Relaxed structures: I-4 ZnGa2Te4(100) on F-43m ScNiBi(100)

1 cell of ZnGa2Te4(100) on 4 of ScNiBi(100), with [010] along [001]; the film is strained by +4.8% and +3.6% in the plane and −4.0% along its normal. The learned potential PET-MAD placed the film on the substrate, for up to three pairs of terminations. DFT then relaxed up to 6 Å on each side of the interface, with the rest of the substrate held and the rest of the film rigid, and the same atoms of each slab alone.

The interface (32 Bi, 16 Ga, 32 Ni, 32 Sc, 32 Te and 8 Zn atoms), relaxed in r2SCAN+rVV10:
152
Lattice="4.3807 4.3807 0 -8.7614 8.7614 0 0 0 61.44" pbc="T T F"
Ni 2.183 4.385 6.512
Ni -2.197 8.766 6.512
Bi -4.247 4.388 7.55
Bi -0.14 4.391 7.553
Bi -8.628 8.769 7.55
Bi -4.521 8.771 7.553
Sc 2.189 2.288 7.811
Sc 2.188 6.489 7.813
Sc -2.192 6.668 7.811
Sc -2.192 10.87 7.813
Ni -0.004 2.195 9.251
Ni -4.384 6.576 9.251
Ni -0.003 6.576 9.252
Ni -4.384 10.957 9.252
Sc 0 0.002 10.74
Sc -4.381 4.383 10.74
Sc -0.003 4.383 10.741
Sc -4.384 8.764 10.741
Bi -2.193 2.192 10.818
Bi 2.188 2.194 10.818
Bi -6.573 6.573 10.818
Bi -2.193 6.575 10.818
Ni -2.19 4.381 12.327
Ni 2.19 4.381 12.327
Ni -6.571 8.761 12.327
Ni -2.19 8.761 12.327
Bi 0 0 13.875
Sc -2.19 2.19 13.875
Sc 2.19 2.19 13.875
Bi -4.381 4.381 13.875
Bi 0 4.381 13.875
Sc -6.571 6.571 13.875
Sc -2.19 6.571 13.875
Bi -4.381 8.761 13.875
Ni 0 2.19 15.424
Ni -4.381 6.571 15.424
Ni 0 6.571 15.424
Ni -4.381 10.952 15.424
Sc 0 0 16.973
Bi -2.19 2.19 16.973
Bi 2.19 2.19 16.973
Sc -4.381 4.381 16.973
Sc 0 4.381 16.973
Bi -6.571 6.571 16.973
Bi -2.19 6.571 16.973
Sc -4.381 8.761 16.973
Ni -2.19 4.381 18.522
Ni 2.19 4.381 18.522
Ni -6.571 8.761 18.522
Ni -2.19 8.761 18.522
Bi 0 0 20.071
Sc -2.19 2.19 20.071
Sc 2.19 2.19 20.071
Bi -4.381 4.381 20.071
Bi 0 4.381 20.071
Sc -6.571 6.571 20.071
Sc -2.19 6.571 20.071
Bi -4.381 8.761 20.071
Ni 0 2.19 21.619
Ni -4.381 6.571 21.619
Ni 0 6.571 21.619
Ni -4.381 10.952 21.619
Sc 0 0 23.168
Bi -2.19 2.19 23.168
Bi 2.19 2.19 23.168
Sc -4.381 4.381 23.168
Sc 0 4.381 23.168
Bi -6.571 6.571 23.168
Bi -2.19 6.571 23.168
Sc -4.381 8.761 23.168
Ni -2.19 4.381 24.717
Ni 2.19 4.381 24.717
Ni -6.571 8.761 24.717
Ni -2.19 8.761 24.717
Bi 4.369 4.391 26.248
Bi -4.374 8.762 26.234
Sc -2.194 2.202 26.318
Sc 2.179 2.184 26.291
Bi 0.006 4.38 26.251
Sc -6.564 6.584 26.261
Sc -2.176 6.557 26.285
Bi 0 8.754 26.26
Ni -0.042 2.213 27.823
Ni 0.022 6.546 27.812
Ni -4.357 6.568 27.77
Ni -4.393 10.965 27.77
Sc -0.091 4.38 29.308
Sc 4.341 4.362 29.331
Sc -4.339 8.781 29.292
Bi -2.175 10.897 29.317
Bi 2.153 2.173 29.393
Sc -4.37 4.404 29.38
Bi -2.159 6.644 29.404
Bi 2.158 6.53 29.535
Ni -6.565 8.711 30.739
Ni -2.522 4.477 30.829
Te -4.438 8.246 32.045
Te -4.217 12.622 32.141
Ga -3.868 5.431 32.588
Ga -3.818 10.353 33.403
Zn 0.55 1.287 33.92
Te -1.698 5.93 34.363
Te 2.47 6.151 34.53
Te -1.495 10.251 34.558
Te -5.976 10.421 35.028
Zn -1.78 8.076 35.993
Ga -1.796 3.948 36.063
Ga 2.565 4.008 36.129
Te -4.075 8.25 37.412
Te -3.893 12.629 37.405
Te 0.41 3.974 37.592
Te 0.427 8.169 37.61
Zn 0.426 1.674 38.943
Ga -3.986 6.078 38.938
Ga -3.971 10.443 38.935
Te -1.703 6.058 40.275
Te 2.496 6.059 40.282
Te -6.161 6.164 40.462
Te -6.143 10.359 40.479
Ga -1.781 3.872 41.804
Ga 2.585 3.888 41.807
Zn -1.764 8.245 41.813
Te -3.893 12.629 43.145
Te -4.075 8.25 43.152
Te 0.41 3.974 43.331
Te 0.427 8.169 43.349
Zn 0.426 1.674 44.683
Ga -3.986 6.078 44.677
Ga -3.971 10.443 44.674
Te -1.703 6.058 46.015
Te 2.496 6.059 46.021
Te -6.161 6.164 46.201
Te -6.143 10.359 46.219
Ga -1.781 3.872 47.544
Ga 2.585 3.888 47.547
Zn -1.764 8.245 47.553
Te -4.075 8.25 48.891
Te -3.893 12.629 48.885
Te 0.41 3.974 49.071
Te 0.427 8.169 49.089
Zn 0.482 1.647 50.408
Ga -3.999 6.096 50.421
Ga -3.944 10.444 50.421
Te -1.713 5.947 51.706
Te 2.552 6.168 51.691
Te -6.111 10.377 52.019
Te -1.78 10.512 51.994
Ga 1.963 3.978 52.9
Zn -1.107 8.14 52.956
Ga -1.858 3.89 53.456
Te 0.356 3.85 54.84
Te 0.456 8.268 54.935

The strained slab of I-4 ZnGa2Te4(100) alone (16 Ga, 32 Te and 8 Zn atoms), relaxed in r2SCAN+rVV10:
56
Lattice="4.3807 4.3807 0 -8.7614 8.7614 0 0 0 38.4" pbc="T T F"
Te -4.011 12.577 7.516
Te -3.921 8.288 7.629
Ga -3.988 10.513 8.984
Zn 0.546 1.002 9.48
Ga -4.096 6.692 9.562
Te -1.722 5.986 10.422
Te 2.538 6.062 10.444
Te -6.037 10.379 10.746
Te -1.889 10.467 10.754
Ga -1.774 3.833 12.019
Ga 2.569 3.901 12.017
Zn -1.734 8.159 12.038
Te -4.072 8.242 13.365
Te -3.89 12.621 13.359
Te 0.413 3.966 13.545
Te 0.431 8.161 13.563
Zn 0.43 1.666 14.897
Ga -3.982 6.071 14.891
Ga -3.968 10.436 14.888
Te -1.699 6.05 16.229
Te 2.499 6.052 16.235
Te -6.14 10.352 16.433
Te -1.777 10.537 16.415
Ga -1.777 3.865 17.758
Ga 2.589 3.88 17.761
Zn -1.76 8.237 17.767
Te -4.072 8.242 19.105
Te -3.89 12.621 19.099
Te 0.413 3.966 19.285
Te 0.431 8.161 19.303
Zn 0.43 1.666 20.636
Ga -3.982 6.071 20.631
Ga -3.968 10.436 20.628
Te -1.699 6.05 21.968
Te 2.499 6.052 21.975
Te -6.14 10.352 22.173
Te -1.777 10.537 22.155
Ga -1.777 3.865 23.497
Ga 2.589 3.88 23.5
Zn -1.76 8.237 23.506
Te -4.072 8.242 24.845
Te -3.89 12.621 24.838
Te 0.413 3.966 25.025
Te 0.431 8.161 25.042
Zn 0.486 1.639 26.361
Ga -3.996 6.088 26.375
Ga -3.94 10.436 26.375
Te 2.556 6.161 27.645
Te -1.709 5.94 27.659
Te -1.776 10.505 27.947
Te -6.107 10.37 27.972
Ga 1.967 3.971 28.853
Zn -1.103 8.132 28.91
Ga -1.855 3.883 29.41
Te 0.359 3.843 30.794
Te 0.46 8.261 30.888
